Relaxed structures: amorphous Fe65B25Ta10

A learned potential made each cell by melting and quenching, and DFT then relaxed it at 0 K.

A cell of the glass, with its volume free (B24Fe63Ta10), relaxed in r2SCAN:
97
Lattice="10.1616 0 0 0 10.1616 0 0 0 10.1616" pbc="T T T"
Ta 2.508 3.301 0.128
Fe 2.196 6.057 0.089
B 4.857 2.647 0.162
Ta 6.591 7.076 0.23
B 0.17 2.598 0.283
Fe 6.655 9.692 0.278
Fe 1.41 0.821 0.491
B 5.081 0.844 0.728
B 0.008 9.358 0.737
Fe 6.796 1.995 0.84
Fe 4.414 8.945 0.939
Fe 9.13 0.96 0.995
Fe 0.308 7.415 1.328
Fe 0.498 4.741 1.392
Ta 5.995 4.42 1.674
Fe 8.627 3.273 1.8
Fe 4.46 6.591 1.789
Fe 8.672 6.001 2.016
B 6.084 8.455 1.976
Fe 8.175 9.048 2.049
Fe 3.376 4.482 2.067
Fe 4.333 2.275 2.178
B 2.032 6.004 2.194
Fe 2.572 8.024 2.235
Fe 3.165 0.217 2.316
Fe 1.054 2.422 2.271
Fe 5.861 0.267 2.514
B 7.686 1.098 2.479
Ta 0.604 9.696 2.941
Fe 7.026 7.172 3.191
B 7.573 4.888 3.41
B 9.137 7.791 3.388
Fe 9.329 1.507 3.502
Fe 6.805 2.77 3.572
Fe 0.767 6.771 3.597
Fe 4.809 8.399 3.62
Fe 9.545 4.25 3.81
Fe 1.857 4.278 3.905
Fe 3.172 6.284 3.939
Fe 2.363 1.625 4.133
Fe 5.585 5.554 4.087
Fe 4.344 3.599 4.217
B 0.601 2.695 4.416
Fe 7.198 0.654 4.588
Ta 4.718 0.911 4.565
Fe 8.81 6.253 4.833
B 5.932 7.389 4.94
Ta 2.604 8.887 4.883
B 9.085 0.141 5.122
Fe 0.048 8.435 5.164
Fe 7.774 8.577 5.267
Fe 7.258 4.305 5.434
Fe 8.876 2.55 5.487
B 3.011 4.855 5.558
Fe 4.131 6.731 5.963
Ta 0.802 0.919 6.066
Fe 3.08 2.818 6.139
Ta 1.212 6.297 6.079
Fe 5.347 8.824 6.137
Fe 0.89 3.751 6.221
Fe 6.003 2.468 6.312
Fe 7.022 6.55 6.424
Fe 4.907 4.621 6.499
B 6.083 0.422 6.622
B 9.318 9.446 6.673
Fe 8.052 0.953 7.043
B 3.556 8.447 6.963
Ta 3.681 0.621 7.119
B 7.879 3.093 7.186
Fe 9.014 4.958 7.227
B 9.707 2.573 7.448
Fe 9.379 7.486 7.382
Fe 1.5 8.696 7.388
Fe 2.661 4.717 7.794
Fe 7.233 8.906 7.917
Fe 6.669 4.581 8.021
Fe 5.434 6.805 8.073
Fe 1.635 2.199 8.262
Fe 4.337 3.017 8.3
Fe 3.039 6.992 8.252
B 7.783 6.525 8.438
B 1.089 6.683 8.455
B 1.992 0.162 8.609
Ta 9.934 0.229 8.728
Fe 5.934 1.269 8.687
Fe 4.685 8.986 8.755
Fe 0.433 4.212 8.898
Fe 8.555 2.661 9.177
B 7.815 0.696 9.309
B 6.199 3.442 9.588
Fe 4.535 5.086 9.65
Fe 9.632 6.277 9.569
Fe 3.527 0.955 9.735
Fe 8.701 8.408 9.807
B 4.161 7.209 9.938
Fe 1.967 8.66 10.025
Fe 7.926 4.755 10.052

A cell of the glass, with its volume free (B26Fe67Ta10), relaxed in r2SCAN:
103
Lattice="10.335 0 0 0 10.335 0 0 0 10.335" pbc="T T T"
Fe 10.14 1.191 0.191
Fe 5.314 3.385 0.242
Fe 6.173 9.999 0.228
B 1.387 6.187 0.28
B 2.719 9.557 0.622
Fe 7.767 6.601 0.728
Fe 3.667 0.982 0.807
Fe 0.816 9.554 0.837
Fe 10.247 7.364 0.945
Fe 3.888 5.309 0.992
B 6.096 5.259 1.125
Fe 2.89 7.569 1.091
Ta 8.672 9.449 1.129
B 9.373 2.643 1.313
Fe 1.353 2.813 1.317
Fe 7.529 3.679 1.322
Ta 9.804 4.973 1.303
B 6.654 8.306 1.28
B 3.611 3.106 1.379
Fe 4.574 9.142 1.667
Fe 5.723 1.579 1.783
Fe 8.116 1.288 2.237
Fe 1.617 6.136 2.435
Fe 5.578 6.961 2.407
Fe 0.149 0.965 2.699
Fe 5.271 4.035 2.733
Fe 2.422 10.183 2.67
Fe 2.849 4.224 2.914
B 3.674 6.217 2.895
B 0.808 4.341 3.035
Fe 7.535 5.337 2.974
Fe 3.438 1.988 3.092
B 7.064 2.804 3.11
Ta 0.614 8.381 3.151
Ta 6.576 9.7 3.228
Fe 9.312 3.281 3.349
Fe 8.247 7.668 3.264
B 4.391 0.133 3.451
Fe 10.047 5.963 4.106
Ta 3.727 8.248 4.144
Fe 9.122 9.938 4.176
Fe 5.554 1.743 4.281
B 6.204 7.753 4.417
Fe 5.182 5.803 4.473
Ta 1.47 2.905 4.674
Fe 6.911 3.958 4.729
Fe 2.489 5.807 4.694
Fe 7.826 1.585 4.834
Fe 1.223 10.134 4.918
B 9.534 7.868 5.029
Fe 4.191 3.546 5.144
Fe 3.314 0.834 5.205
Fe 7.711 6.344 5.385
Fe 9.964 1.619 5.638
Fe 9.164 4.25 5.57
Fe 5.27 9.839 5.585
Fe 1.268 7.65 5.717
B 0.741 5.262 5.832
Ta 7.679 8.862 6.008
B 6.224 2.769 6.132
B 2.217 4.41 6.173
B 4.767 1.81 6.29
B 3.248 7.204 6.257
Fe 5.399 7.364 6.297
B 8.59 0.593 6.708
Fe 4.091 5.336 6.698
Fe 6.431 4.814 6.845
Fe 9.782 6.686 6.844
Fe 6.604 0.895 6.929
Fe 2.875 9.207 6.88
Fe 1.63 1.19 6.988
Fe 0.016 9.482 7.007
Fe 8.129 2.884 7.286
Fe 3.084 3.021 7.31
Fe 0.439 3.659 7.327
B 8.503 5.127 7.384
Fe 1.886 5.883 7.555
Fe 4.086 0.696 7.828
Fe 7.486 7.007 8.042
Fe 5.51 2.819 8.123
B 5.558 6.3 8.118
Fe 5.855 8.816 8.139
Fe 9.874 1.363 8.18
Fe 3.804 7.322 8.264
Fe 8.02 9.973 8.554
B 5.97 0.499 8.722
Fe 4.284 4.871 8.945
B 1.189 2.423 9.006
Ta 1.425 8.042 9.021
Fe 9.83 5.773 9.105
Fe 9.255 8.043 9.153
B 10.157 9.875 9.233
Fe 1.855 0.408 9.254
Ta 7.184 4.771 9.329
Fe 3.983 9.339 9.463
Fe 3.213 2.652 9.641
Fe 9.667 3.382 9.636
Fe 1.614 4.421 9.559
B 2.832 6.194 9.657
B 5.172 1.477 9.847
B 7.249 8.32 9.843
Ta 7.569 1.846 9.919
Fe 5.462 7.062 10.16

A cell of the glass, with its volume free (B24Fe63Ta10), relaxed in r2SCAN:
97
Lattice="10.1699 0 0 0 10.1699 0 0 0 10.1699" pbc="T T T"
B 5.466 8.278 0.041
Fe 5.518 0.128 0.176
Fe 3.015 0.876 0.184
B 7.706 0.419 0.341
B 1.048 0.61 0.537
Fe 0.942 2.638 0.547
Fe 9.72 4.734 0.499
Fe 3.234 6.535 0.538
B 3.033 2.977 0.735
Fe 4.613 4.356 0.769
Fe 7.328 4.416 0.881
Fe 5.9 6.526 0.967
Ta 9.598 9.226 0.962
Fe 8.542 2.324 1.164
Fe 8.258 6.773 1.261
Fe 2.054 9.053 1.302
Fe 4.675 1.892 1.537
B 6.745 1.179 1.639
Fe 1.975 4.795 1.604
Fe 0.507 6.853 1.742
Fe 7.014 9.069 1.734
Fe 4.458 8.442 1.849
B 6.741 5.484 2.602
Fe 0.666 0.774 2.669
Ta 10.089 3.408 2.817
Fe 3.239 0.265 2.852
Fe 3.269 3.282 2.867
Fe 2.513 7.316 2.917
Fe 8.35 0.861 3.033
B 0.8 8.741 2.967
Ta 6.467 3.108 3.063
Fe 8.953 8.299 3.118
Fe 5.787 0.202 3.303
Ta 4.462 5.646 3.292
Fe 8.783 5.698 3.284
Fe 6.544 7.468 3.402
B 4.406 1.748 3.638
Fe 1.487 4.988 4.047
B 7.533 9.383 4.106
Fe 4.321 8.335 4.198
B 9.8 1.8 4.406
Fe 0.511 7.161 4.364
Fe 2.142 9.114 4.588
Fe 8.385 3.387 4.686
Fe 6.833 5.337 4.708
Ta 2.05 2.017 4.817
B 3.244 4.338 4.775
Fe 9.999 9.825 4.85
Fe 4.589 2.98 5.135
B 5.382 6.883 5.217
Fe 8.221 7.632 5.224
Fe 4.247 0.461 5.426
Fe 2.889 6.495 5.351
Ta 7.652 1.103 5.63
B 6.527 3.396 5.554
Fe 9.275 5.604 5.612
Fe 6.138 8.958 5.588
Fe 0.264 3.616 5.802
B 0.048 1.577 6.048
B 1.13 5.674 6.08
Fe 1.803 0.088 6.548
Ta 4.845 5.059 6.57
Fe 2.497 4.132 6.707
Fe 4.116 7.963 6.732
B 3.508 2.158 6.765
Ta 0.485 7.862 6.823
B 5.796 0.374 6.939
Fe 7.647 4.548 7.023
Fe 6.591 6.823 7.022
Fe 5.808 2.419 7.206
Fe 9.675 0.217 7.29
Fe 8.064 8.603 7.339
B 8.692 6.582 7.352
Fe 8.852 2.606 7.695
B 2.498 8.69 7.722
Fe 3.667 0.375 7.957
Ta 1.434 2.091 8.002
Fe 2.539 6.451 8.042
Ta 0.125 4.988 8.071
Fe 5.657 8.976 8.2
Fe 7.466 0.59 8.332
B 5.468 1.01 8.59
B 3.931 4.967 8.822
B 9.284 9.247 8.84
Fe 4.088 2.749 8.942
Fe 6.012 4.454 8.891
Fe 5.089 6.682 8.862
Fe 1.196 9.561 9.009
Fe 7.811 5.882 9.141
Fe 9.808 7.249 9.311
Fe 9.529 1.198 9.55
Fe 2.213 4.253 9.463
Fe 3.531 8.626 9.514
Fe 7.446 8.422 9.635
Fe 6.603 2.321 9.876
B 1.226 6 9.984
B 1.536 7.705 10.036

A cell of the glass, with its volume free (B26Fe67Ta10), relaxed in r2SCAN:
103
Lattice="10.3365 0 0 0 10.3365 0 0 0 10.3365" pbc="T T T"
Ta 0.169 1.457 0.044
Fe 1.502 3.997 0.126
Fe 5.207 10.082 0.108
Fe 3.134 1.809 0.199
B 8.3 2.455 0.353
Fe 2.162 9.881 0.52
Fe 8.943 6.699 0.727
B 7.246 9.556 0.681
Fe 5.432 5.035 0.918
Fe 6.053 7.822 0.979
Fe 2.92 5.796 1.145
Ta 5.767 2.45 1.217
B 3.633 3.722 1.194
Fe 8.021 4.345 1.264
Fe 8.527 0.59 1.517
Fe 3.79 8.228 1.459
Fe 0.211 5.336 1.739
B 7.035 6.178 1.737
Fe 1.357 7.621 1.719
Fe 9.918 2.971 1.884
Fe 4.092 0.368 2.12
Fe 1.669 1.295 2.335
Fe 1.837 3.642 2.424
Fe 0.154 9.586 2.381
B 3.57 2.429 2.468
Fe 6.382 0.005 2.593
Ta 8.078 8.274 2.564
B 2.343 9.607 2.644
B 8.462 5.888 2.676
Fe 7.894 2.254 2.926
B 10.006 1.26 2.988
B 3.268 6.796 2.994
Fe 6.755 4.467 3.171
Fe 4.019 4.649 3.159
Fe 5.528 6.678 3.272
Fe 10.053 6.964 3.437
Fe 4.229 8.706 3.711
Fe 5.259 2.195 3.757
Fe 9.381 4.442 3.815
Fe 1.658 5.577 3.886
Fe 8.738 0.081 4.037
Fe 1.733 8.172 4.058
Fe 3.169 0.713 4.224
B 5.168 0.072 4.473
Fe 0.917 0.162 4.459
Fe 6.782 8.809 4.592
B 7.167 2.894 4.697
Fe 2.652 3.001 4.664
Fe 7.711 6.371 4.707
Fe 6.898 0.955 4.972
B 0.572 4.19 5.123
Fe 3.504 6.765 5.063
Fe 9.365 8.504 5.109
Ta 5.533 4.49 5.323
B 3.277 4.844 5.318
Ta 9.523 2.152 5.395
B 7.992 4.233 5.384
Fe 9.9 6.347 6
Fe 5.526 7.324 5.971
Fe 3.687 9.429 5.961
B 5.787 9.762 6.078
B 10.041 10.231 6.133
B 1.234 3.116 6.288
Fe 1.35 8.744 6.335
Ta 4.767 1.548 6.382
Fe 1.901 1.104 6.553
Fe 1.712 5.269 6.57
Fe 7.199 2.739 6.778
Fe 7.597 7.816 6.879
Fe 3.29 3.501 6.987
Fe 9.717 4.144 6.999
Ta 7.815 0.098 7.097
Ta 7.358 5.296 7.316
Fe 4.407 5.52 7.272
Fe 9.671 8.536 7.645
B 5.513 3.697 7.683
Ta 3.256 7.626 7.687
B 0.899 6.961 7.751
Fe 10.333 0.546 8.038
Fe 5.5 9.163 8.006
B 5.823 6.943 8.099
Fe 1.244 2.975 8.336
Fe 3.584 0.002 8.401
B 3.195 1.995 8.354
Fe 8.796 2.359 8.412
B 0.568 5.161 8.4
Fe 9.22 6.43 8.533
Fe 1.483 9.149 8.733
B 1.883 0.933 8.912
Fe 5.381 1.691 8.876
B 5.605 5.146 8.892
Fe 2.517 5.547 8.909
Fe 7.352 8.388 9.256
Fe 6.875 3.504 9.421
Fe 4.083 3.809 9.433
Fe 7.529 0.728 9.64
Fe 9.459 4.272 9.731
B 3.717 8.76 9.695
Fe 7.158 6.058 9.828
Fe 4.557 6.728 9.765
Fe 0.725 6.637 9.955
B 2.586 7.552 10.155
Ta 9.606 9.044 10.326
